Relaxed structures from a DFT study of Sb on O's site at the prismatic stacking fault on (11-20) in ZnO (P63mc)

They can include metastable forms and reference structures, such as a clean host or a free molecule. Learned potentials proposed many of the starting structures, and made any amorphous part.

A guest at one site (O119SbZn120, charge -1), relaxed in r2SCAN:
240
Lattice="10.4233 0 0 0 11.2085 0 -2.6058 0 24.4823" pbc="T T T"
Zn 2.608 4.68 0.535
O 0.634 4.674 0.616
O 3.239 6.539 0.593
Zn 2.601 10.318 0.649
Zn 0.002 0.941 0.671
Zn 5.207 0.947 0.707
O 8.448 0.935 0.668
O 3.236 0.958 0.657
O 5.835 4.667 0.67
Zn 7.802 4.663 0.676
Zn -0.014 6.529 0.659
Zn 5.216 6.533 0.682
O 8.437 6.531 0.669
O 0.622 10.281 0.657
O 5.842 10.288 0.676
Zn 7.814 10.282 0.681
O 3.255 3.745 2.104
Zn 0.021 3.686 2.216
O 8.483 3.691 2.229
O 0.635 7.48 2.244
Zn 2.609 7.518 2.178
O 3.262 9.344 2.201
O 0.684 1.844 2.274
Zn 2.674 1.874 2.343
O 5.822 1.868 2.327
Zn 7.793 1.856 2.302
O 5.842 7.464 2.288
Zn 7.807 7.465 2.297
Zn -0.014 9.335 2.269
Zn 5.232 9.335 2.303
O 8.44 9.334 2.28
Zn 5.226 3.763 2.353
Zn 2.475 4.842 3.569
O 3.258 0.747 3.846
Zn 0.03 0.868 3.846
O 0.498 4.711 3.812
O 6.102 4.705 3.833
O 3.257 6.658 3.792
O 8.49 0.886 3.853
Zn 8.07 4.682 3.882
Zn 5.232 6.467 3.912
Zn 0.024 6.612 3.91
O 8.486 6.605 3.92
Zn 2.627 10.111 3.883
O 0.647 10.204 3.901
O 5.848 10.241 3.928
Zn 7.816 10.251 3.922
Zn 5.231 0.933 3.983
Zn 2.484 1.441 5.542
O 0.505 1.72 5.545
O 6.103 1.742 5.547
Zn 8.072 1.802 5.545
Zn 0.224 3.716 5.547
Zn 5.809 3.718 5.549
O 8.577 3.725 5.547
Zn 2.676 7.361 5.544
O 5.827 7.42 5.547
O 0.686 7.461 5.543
Zn 7.798 7.47 5.545
Zn 0.015 9.318 5.543
O 3.246 9.268 5.542
Zn 5.222 9.297 5.546
O 8.46 9.339 5.545
Sb 3.348 3.726 5.555
Zn 5.231 0.921 7.105
O 3.26 0.746 7.237
Zn 0.028 0.851 7.235
O 8.49 0.89 7.236
Zn 8.072 4.694 7.206
Zn 5.229 6.459 7.177
Zn 0.022 6.606 7.171
O 8.486 6.615 7.172
Zn 2.626 10.113 7.199
O 0.648 10.191 7.19
O 5.849 10.232 7.166
Zn 7.815 10.258 7.164
O 0.494 4.707 7.281
O 6.105 4.702 7.263
O 3.258 6.675 7.299
Zn 2.468 4.867 7.526
Zn 2.683 1.882 8.743
O 0.695 1.833 8.802
O 5.832 1.86 8.759
Zn 7.801 1.865 8.795
Zn 5.24 3.756 8.754
O 0.649 7.465 8.839
O 5.852 7.453 8.805
Zn 7.816 7.473 8.807
Zn -0.006 9.32 8.832
Zn 5.243 9.325 8.803
O 8.45 9.342 8.807
Zn 0.025 3.672 8.882
O 8.49 3.701 8.858
Zn 2.619 7.528 8.931
O 3.276 9.354 8.882
O 3.268 3.754 8.973
Zn 0.03 0.976 10.392
O 3.264 1.03 10.414
Zn 5.229 0.987 10.368
O 8.483 1.003 10.405
O 5.862 4.597 10.421
Zn 7.823 4.626 10.402
Zn 0.021 6.539 10.402
Zn 5.235 6.557 10.391
O 8.477 6.583 10.402
O 0.655 10.224 10.413
O 5.876 10.236 10.4
Zn 2.625 10.302 10.408
Zn 7.842 10.257 10.387
O 0.672 4.59 10.462
Zn 2.643 4.594 10.55
O 3.269 6.585 10.478
O 0.656 1.009 12.27
Zn 2.628 1.01 12.27
O 5.864 1.02 12.254
Zn 7.832 0.985 12.257
Zn 0.002 4.646 12.305
Zn 5.247 4.648 12.284
O 8.462 4.621 12.283
O 0.646 6.603 12.285
Zn 2.615 6.602 12.318
O 5.873 6.61 12.272
Zn 7.838 6.583 12.262
O 8.471 10.23 12.267
Zn 0.015 10.257 12.27
O 3.261 10.254 12.286
Zn 5.228 10.266 12.256
O 3.281 4.653 12.384
Zn 5.206 1.889 13.846
Zn 5.207 7.502 13.846
Zn 7.805 9.345 13.844
Zn -0.011 1.884 13.853
O 3.232 1.873 13.89
O 8.44 1.867 13.869
O 0.621 3.747 13.897
Zn 2.592 3.73 13.918
Zn 7.809 3.732 13.863
O 5.84 3.751 13.892
Zn -0.013 7.504 13.856
O 3.234 7.503 13.906
O 8.438 7.481 13.868
O 0.624 9.365 13.873
Zn 2.599 9.364 13.859
O 5.833 9.37 13.864
Zn 2.582 0.934 15.491
Zn 7.792 0.932 15.475
O 0.609 0.95 15.48
O 5.82 0.953 15.478
Zn -0.026 4.702 15.488
O 3.218 4.689 15.522
Zn 5.189 4.7 15.486
O 8.426 4.681 15.483
Zn 2.584 6.547 15.496
Zn 7.791 6.542 15.472
O 0.61 6.561 15.478
O 5.819 6.563 15.478
Zn -0.026 10.3 15.477
O 3.217 10.286 15.494
Zn 5.189 10.299 15.475
O 8.425 10.279 15.475
Zn -0.026 1.885 17.087
O 3.212 1.879 17.1
Zn 5.187 1.885 17.088
O 8.422 1.878 17.084
O 0.606 3.747 17.085
Zn 2.58 3.742 17.115
O 5.817 3.75 17.093
Zn 7.79 3.741 17.085
Zn -0.027 7.496 17.083
O 3.213 7.49 17.105
Zn 5.187 7.493 17.089
O 8.422 7.485 17.083
Zn 7.791 9.348 17.084
O 0.606 9.357 17.085
Zn 2.582 9.351 17.098
O 5.817 9.357 17.088
O 0.606 0.945 18.695
Zn 2.581 0.943 18.714
O 5.816 0.946 18.701
Zn 7.791 0.942 18.698
Zn -0.028 4.691 18.686
O 3.214 4.687 18.717
Zn 5.187 4.687 18.704
O 8.42 4.685 18.692
Zn 2.582 6.549 18.712
Zn 7.79 6.549 18.695
O 0.606 6.552 18.688
O 5.816 6.552 18.701
Zn -0.026 10.293 18.696
O 3.212 10.289 18.709
Zn 5.187 10.291 18.703
O 8.422 10.287 18.696
O -1.998 1.878 20.306
Zn -0.021 1.881 20.312
O 3.213 1.878 20.323
Zn 5.188 1.878 20.32
O 0.612 3.741 20.276
Zn 2.585 3.743 20.327
O 5.818 3.743 20.308
Zn 7.791 3.74 20.3
O -2 7.488 20.301
Zn -0.025 7.494 20.296
O 3.213 7.488 20.318
Zn 5.187 7.487 20.318
O 0.609 9.354 20.299
Zn 2.585 9.352 20.325
O 5.817 9.352 20.312
Zn 7.792 9.351 20.311
O 0.614 0.94 21.911
Zn 2.589 0.941 21.946
O 5.824 0.939 21.923
Zn 7.799 0.939 21.924
O -1.997 4.686 21.899
Zn -0.022 4.693 21.874
O 3.22 4.685 21.926
Zn 5.192 4.683 21.926
Zn 2.589 6.548 21.938
O 5.821 6.549 21.923
Zn 7.795 6.549 21.919
O 0.613 6.552 21.892
O -1.995 10.283 21.917
Zn -0.019 10.291 21.914
O 3.218 10.285 21.932
Zn 5.192 10.283 21.935
O 0.635 3.726 23.434
O -1.987 1.875 23.526
Zn -0.008 1.876 23.539
O 5.825 3.738 23.522
Zn 7.796 3.736 23.508
O -1.992 7.482 23.522
Zn -0.016 7.501 23.501
O 3.224 7.485 23.54
O 5.829 9.343 23.537
Zn 7.803 9.346 23.538
O 0.618 9.359 23.515
O 3.229 1.869 23.552
Zn 5.203 1.871 23.551
Zn 2.605 3.736 23.551
Zn 5.198 7.478 23.551
Zn 2.594 9.352 23.56

A guest at one site (O119SbZn120, charge -1), relaxed in r2SCAN:
240
Lattice="10.4233 0 0 0 11.2085 0 -2.6058 0 24.4823" pbc="T T T"
Zn 5.222 0.962 0.652
O 5.837 4.664 0.719
Zn 7.803 4.664 0.706
Zn -0.019 6.535 0.731
Zn 5.227 6.535 0.702
O 8.435 6.533 0.721
O 0.68 10.252 0.726
Zn 2.671 10.282 0.659
O 5.817 10.276 0.678
Zn 7.789 10.262 0.699
Zn 0.018 0.885 0.785
O 8.48 0.889 0.773
O 0.632 4.679 0.756
Zn 2.605 4.717 0.826
O 3.258 6.544 0.801
O 3.251 0.945 0.9
O 5.83 1.864 2.337
Zn 7.797 1.861 2.327
Zn -0.019 3.727 2.34
Zn 5.211 3.731 2.324
O 8.432 3.729 2.333
O 0.618 7.479 2.342
O 5.837 7.485 2.329
Zn 7.81 7.48 2.32
Zn -0.002 9.347 2.329
O 8.444 9.341 2.334
O 3.232 9.366 2.346
Zn 5.202 9.354 2.297
O 0.63 1.872 2.384
O 3.234 3.738 2.41
Zn 2.597 7.517 2.354
Zn 2.603 1.878 2.471
Zn 5.206 0.932 3.94
Zn 7.798 4.676 3.932
Zn -0.019 6.541 3.942
Zn 5.195 6.547 3.928
O 8.43 6.54 3.945
Zn 2.594 10.283 3.947
O 5.829 10.273 3.937
Zn 7.803 10.277 3.932
Zn -0.027 0.931 3.973
O 8.426 0.936 3.962
O 0.609 4.678 3.959
Zn 2.585 4.7 3.985
O 5.824 4.68 3.95
O 3.219 6.558 3.97
O 0.615 10.279 3.955
O 3.236 0.924 4.053
Zn 7.793 7.482 5.547
Zn 5.19 9.343 5.543
O 0.605 1.879 5.582
Zn 2.58 1.892 5.616
O 5.82 1.876 5.568
Zn 7.792 1.882 5.558
Zn -0.027 3.74 5.561
Zn 5.19 3.74 5.553
O 8.422 3.746 5.561
O 3.214 3.752 5.595
O 0.606 7.476 5.564
Zn 2.583 7.49 5.572
O 5.818 7.477 5.558
Zn -0.023 9.34 5.556
O 3.215 9.348 5.577
O 8.425 9.345 5.56
Zn -0.033 0.925 7.173
O 3.214 0.945 7.214
Zn 5.185 0.929 7.165
O 8.419 0.945 7.174
O 0.603 4.674 7.176
Zn 2.576 4.699 7.188
O 5.815 4.673 7.175
Zn 7.786 4.691 7.16
Zn -0.032 6.534 7.162
Zn 5.185 6.535 7.16
O 3.212 6.556 7.187
O 8.419 6.552 7.168
O 0.606 10.276 7.171
Zn 2.581 10.296 7.172
O 5.815 10.274 7.167
Zn 7.787 10.292 7.157
O 0.613 1.873 8.776
Zn 2.585 1.893 8.818
O 5.824 1.87 8.78
Zn 7.795 1.888 8.788
Zn -0.023 3.734 8.791
Zn 5.192 3.735 8.793
O 3.219 3.755 8.795
O 8.427 3.753 8.776
O 0.614 7.474 8.771
Zn 2.587 7.496 8.801
O 5.823 7.473 8.776
Zn 7.795 7.491 8.784
Zn -0.021 9.335 8.785
Zn 5.192 9.338 8.787
O 3.22 9.357 8.787
O 8.429 9.354 8.772
Zn -0.004 0.964 10.357
O 3.247 0.997 10.393
Zn 5.212 0.97 10.372
O 8.452 0.993 10.369
O 0.637 4.628 10.37
O 5.846 4.623 10.382
Zn 2.605 4.654 10.385
Zn 7.813 4.65 10.368
Zn -0.002 6.588 10.367
O 3.243 6.613 10.389
Zn 5.21 6.584 10.375
O 8.452 6.61 10.375
O 0.638 10.214 10.374
Zn 2.606 10.248 10.384
O 5.848 10.218 10.38
Zn 7.816 10.241 10.37
O 0.644 1.002 12.206
O 5.849 0.999 12.235
Zn 7.815 0.97 12.234
O 3.244 4.626 12.246
O 8.454 4.623 12.231
Zn -0.001 4.658 12.233
O 0.639 6.615 12.226
O 5.849 6.612 12.239
Zn 7.816 6.582 12.244
O 3.244 10.219 12.248
O 8.458 10.22 12.232
Zn 0.006 10.253 12.244
Zn 2.61 0.972 12.259
Zn 5.211 4.653 12.252
Zn 2.608 6.586 12.258
Zn 5.211 10.248 12.251
Zn -0.019 1.903 13.777
O 3.228 1.873 13.842
Zn 5.198 1.89 13.826
O 8.432 1.874 13.816
Zn 2.595 3.736 13.84
Zn 7.799 3.737 13.823
O 0.621 3.761 13.813
O 5.828 3.756 13.841
Zn -0.014 7.5 13.818
Zn 5.198 7.491 13.839
O 8.435 7.472 13.835
Zn 2.594 9.339 13.849
Zn 7.805 9.336 13.827
O 0.621 9.357 13.83
O 5.832 9.355 13.841
O 3.226 7.473 13.85
O 0.632 0.934 15.347
O 5.821 0.945 15.434
Zn 7.789 0.923 15.424
Zn -0.022 4.713 15.419
O 8.427 4.672 15.435
O 0.615 6.567 15.428
O 8.433 10.274 15.438
Zn 2.599 0.925 15.466
O 3.22 4.676 15.452
Zn 5.192 4.687 15.468
Zn 2.589 6.54 15.476
O 5.825 6.549 15.45
Zn 7.798 6.534 15.455
Zn -0.013 10.295 15.456
O 3.226 10.269 15.464
Zn 5.197 10.289 15.467
Zn -0.003 1.884 16.929
O 8.446 1.871 17.009
O 0.628 3.743 16.988
Zn -0.009 7.523 17.044
O 3.224 1.863 17.063
Zn 5.191 1.866 17.069
Zn 2.605 3.73 17.076
O 5.826 3.734 17.063
Zn 7.798 3.726 17.054
O 3.232 7.485 17.07
Zn 5.204 7.485 17.075
O 8.435 7.477 17.051
O 5.838 9.346 17.061
Zn 7.815 9.346 17.065
O 0.626 9.371 17.052
Zn 2.596 9.353 17.102
O 0.645 0.948 18.498
O 5.873 0.892 18.623
Zn 7.834 0.885 18.61
O -1.975 4.679 18.639
Zn -0.002 4.72 18.573
O 0.652 6.547 18.596
Zn 2.615 0.962 18.748
O 3.231 4.664 18.681
Zn 5.197 4.666 18.691
Zn 2.621 6.536 18.698
O 5.829 6.536 18.675
Zn 7.798 6.535 18.665
O -1.926 10.252 18.668
Zn 0.064 10.284 18.74
O 3.211 10.276 18.721
Zn 5.183 10.265 18.697
Zn -0.136 2.045 19.962
O -2.113 1.913 20.206
O 3.493 1.908 20.225
O 0.646 3.861 20.188
O 0.648 9.154 20.242
O 5.881 9.293 20.247
Zn 7.844 9.277 20.241
Zn 5.461 1.883 20.274
Zn 2.622 3.669 20.307
O 5.876 3.805 20.313
Zn 7.838 3.814 20.306
Zn 0.017 7.31 20.28
O -1.962 7.405 20.295
O 3.237 7.443 20.322
Zn 5.206 7.451 20.317
Zn 2.62 9.343 20.379
Sb 0.744 0.919 21.939
Zn 3.204 0.923 21.942
O 5.966 0.923 21.939
Zn 8.036 0.92 21.939
Zn 0.064 4.559 21.94
O 3.218 4.624 21.941
O -1.924 4.665 21.939
Zn 5.19 4.667 21.94
O 0.635 6.466 21.94
Zn 2.612 6.501 21.94
O 5.85 6.537 21.939
Zn 7.828 6.523 21.939
Zn -0.128 9.845 21.94
O -2.106 10.134 21.939
O 3.495 10.155 21.941
Zn 5.464 10.207 21.939
Zn 2.62 9.342 23.502
Zn 5.462 1.882 23.604
Zn 2.622 3.669 23.575
O 5.877 3.805 23.565
Zn 7.838 3.814 23.572
Zn 0.017 7.309 23.601
O -1.962 7.405 23.582
O 3.237 7.442 23.559
Zn 5.206 7.45 23.562
O 0.648 9.154 23.638
O 5.881 9.292 23.631
Zn 7.844 9.277 23.637
O -2.111 1.913 23.672
O 3.494 1.908 23.657
O 0.647 3.859 23.693
Zn -0.135 2.043 23.918

A guest at one site (O119SbZn120, charge -1), relaxed in r2SCAN:
240
Lattice="10.4233 0 0 0 11.2085 0 -2.6058 0 24.4823" pbc="T T T"
Zn 5.228 0.936 0.639
Zn 8.07 4.685 0.741
Zn 5.23 6.471 0.711
Zn 0.023 6.616 0.709
O 8.485 6.607 0.702
Zn 2.625 10.112 0.737
O 0.646 10.207 0.719
O 5.846 10.245 0.696
Zn 7.814 10.252 0.699
O 3.256 0.748 0.775
Zn 0.029 0.87 0.774
O 8.489 0.886 0.768
O 0.496 4.715 0.809
O 6.102 4.71 0.794
O 3.255 6.662 0.83
Zn 2.472 4.846 1.056
O 0.682 1.846 2.346
Zn 2.672 1.876 2.278
O 5.819 1.87 2.297
Zn 7.791 1.857 2.319
Zn 5.224 3.765 2.272
O 5.839 7.467 2.338
Zn 7.804 7.467 2.325
Zn 5.229 9.338 2.321
O 8.437 9.336 2.341
Zn 0.019 3.688 2.405
O 8.481 3.693 2.393
O 0.633 7.482 2.375
Zn 2.606 7.52 2.446
Zn -0.017 9.337 2.35
O 3.26 9.347 2.421
O 3.253 3.748 2.52
Zn -0.001 0.941 3.948
Zn 5.204 0.948 3.917
Zn 7.798 4.665 3.946
Zn 5.213 6.533 3.943
O 5.838 10.288 3.949
Zn 7.811 10.285 3.94
O 8.445 0.938 3.954
O 3.233 0.961 3.965
O 0.631 4.675 4.003
O 5.831 4.667 3.956
Zn -0.018 6.529 3.959
O 3.236 6.542 4.029
O 8.433 6.533 3.952
O 0.619 10.281 3.962
Zn 2.598 10.321 3.973
Zn 2.605 4.683 4.09
Zn 5.197 9.349 5.548
O 0.616 1.873 5.576
Zn 2.595 1.88 5.567
O 5.831 1.866 5.557
Zn 7.804 1.875 5.552
Zn -0.025 3.732 5.592
Zn 5.207 3.734 5.56
O 8.427 3.742 5.582
O 0.611 7.48 5.578
Zn 2.587 7.506 5.605
O 5.826 7.482 5.57
Zn 7.8 7.482 5.551
Zn -0.018 9.343 5.563
O 8.431 9.346 5.566
O 3.221 9.363 5.59
O 3.238 3.73 5.674
Zn -0.023 0.928 7.172
O 3.217 0.949 7.194
Zn 5.189 0.932 7.159
O 8.427 0.946 7.179
O 0.607 4.678 7.2
Zn 2.579 4.703 7.231
O 5.823 4.676 7.186
Zn 7.792 4.694 7.173
Zn -0.027 6.537 7.176
Zn 5.19 6.537 7.168
O 3.217 6.56 7.213
O 8.424 6.556 7.179
O 0.608 10.277 7.182
Zn 2.583 10.302 7.187
O 5.821 10.277 7.176
Zn 7.792 10.294 7.162
O 0.617 1.869 8.787
Zn 2.592 1.889 8.805
O 5.826 1.868 8.782
Zn 7.799 1.885 8.792
Zn -0.022 3.729 8.805
O 3.227 3.749 8.826
Zn 5.198 3.734 8.798
O 8.43 3.75 8.788
O 0.615 7.481 8.787
Zn 2.588 7.503 8.82
O 5.826 7.477 8.788
Zn 7.797 7.496 8.792
Zn -0.02 9.342 8.797
Zn 5.197 9.343 8.793
O 3.223 9.363 8.8
O 8.43 9.36 8.783
Zn 0 0.976 10.379
O 3.243 1.005 10.399
Zn 5.211 0.977 10.378
O 8.454 1.004 10.385
O 0.638 4.627 10.382
O 5.847 4.624 10.39
Zn 2.606 4.65 10.404
Zn 7.813 4.651 10.374
Zn -0.003 6.585 10.375
O 3.244 6.613 10.404
Zn 5.211 6.584 10.381
O 8.452 6.61 10.383
O 0.637 10.225 10.386
O 5.848 10.226 10.389
Zn 2.606 10.256 10.391
Zn 7.815 10.253 10.376
O 0.638 1.003 12.242
O 5.848 1.006 12.246
Zn -0.004 4.65 12.238
O 8.451 4.623 12.238
O 0.636 6.612 12.237
O 5.848 6.612 12.248
Zn 7.815 6.583 12.249
O 8.453 10.224 12.242
Zn -0.002 10.255 12.25
Zn 2.606 0.978 12.265
Zn 7.816 0.976 12.251
O 3.246 4.628 12.262
Zn 5.212 4.652 12.255
Zn 2.605 6.587 12.267
O 3.243 10.227 12.255
Zn 5.211 10.255 12.256
Zn -0.015 1.888 13.834
Zn 5.194 1.886 13.841
O 8.433 1.868 13.843
O 0.62 3.748 13.813
Zn 2.591 3.733 13.847
Zn 7.796 3.73 13.822
O 5.825 3.751 13.844
Zn -0.02 7.503 13.819
Zn 5.194 7.496 13.84
O 8.43 7.478 13.84
Zn 2.591 9.344 13.849
Zn 7.797 9.341 13.833
O 0.617 9.362 13.839
O 5.825 9.361 13.85
O 3.221 1.868 13.859
O 3.222 7.48 13.857
O 0.611 0.948 15.444
Zn -0.027 4.703 15.408
O 8.424 4.677 15.429
O 0.611 6.56 15.425
O 8.425 10.276 15.449
Zn 2.584 0.932 15.481
O 5.822 0.947 15.455
Zn 7.794 0.928 15.46
O 3.218 4.677 15.456
Zn 5.187 4.694 15.46
Zn 2.584 6.537 15.473
Zn 7.79 6.538 15.455
O 5.818 6.556 15.455
Zn -0.024 10.302 15.452
O 3.216 10.278 15.464
Zn 5.188 10.294 15.471
O 0.632 3.73 16.964
Zn 7.792 3.733 17.039
Zn -0.02 7.506 17.033
O 0.615 9.363 17.047
Zn -0.011 1.88 17.071
O 3.226 1.867 17.082
Zn 5.199 1.875 17.082
O 8.433 1.873 17.057
Zn 2.601 3.734 17.081
O 5.822 3.742 17.052
O 3.221 7.483 17.07
Zn 5.195 7.482 17.083
O 8.428 7.479 17.053
Zn 2.591 9.349 17.092
O 5.825 9.347 17.068
Zn 7.8 9.343 17.07
Zn -0.001 4.683 18.548
O -1.975 4.675 18.629
O 0.63 6.542 18.608
Zn 2.598 0.948 18.722
O 5.84 0.938 18.681
Zn 7.816 0.941 18.685
O 0.627 0.961 18.672
O 3.226 4.667 18.683
Zn 5.193 4.665 18.689
Zn 2.607 6.533 18.696
O 5.828 6.534 18.682
Zn 7.8 6.529 18.674
O -1.987 10.281 18.671
Zn -0.008 10.321 18.664
O 3.233 10.288 18.69
Zn 5.206 10.285 18.695
O 0.647 3.748 20.117
O 5.875 3.693 20.242
Zn 7.837 3.688 20.229
Zn 0 7.521 20.191
O 0.654 9.347 20.216
O -1.924 1.846 20.288
O 3.214 1.87 20.341
Zn 5.185 1.857 20.316
O -1.973 7.482 20.258
O 3.233 7.467 20.301
Zn 5.199 7.467 20.31
Zn 2.623 9.338 20.317
O 5.832 9.336 20.294
Zn 7.801 9.337 20.284
Zn 0.067 1.876 20.359
Zn 2.618 3.765 20.367
Zn -0.134 4.846 21.581
O -2.11 4.715 21.825
O 3.496 4.71 21.844
O 0.649 6.662 21.807
O 0.65 0.748 21.862
O 5.883 0.887 21.867
Zn 7.846 0.871 21.861
Zn 5.464 4.685 21.894
Zn 2.624 6.471 21.926
O 5.879 6.607 21.933
Zn 7.841 6.616 21.925
Zn 0.02 10.112 21.899
O -1.96 10.207 21.915
O 3.24 10.245 21.942
Zn 5.209 10.252 21.936
Zn 2.623 0.937 21.998
Zn -0.125 1.44 23.559
O -2.103 1.727 23.558
O 3.498 1.748 23.56
Zn 5.466 1.8 23.559
Zn -2.385 3.722 23.558
Sb 0.745 3.722 23.56
Zn 3.206 3.725 23.56
O 5.968 3.725 23.559
Zn 0.067 7.361 23.559
O 3.221 7.426 23.56
O -1.922 7.467 23.558
Zn 5.192 7.469 23.559
O 0.638 9.268 23.559
Zn 2.615 9.304 23.56
O 5.852 9.339 23.559
Zn 7.83 9.325 23.558
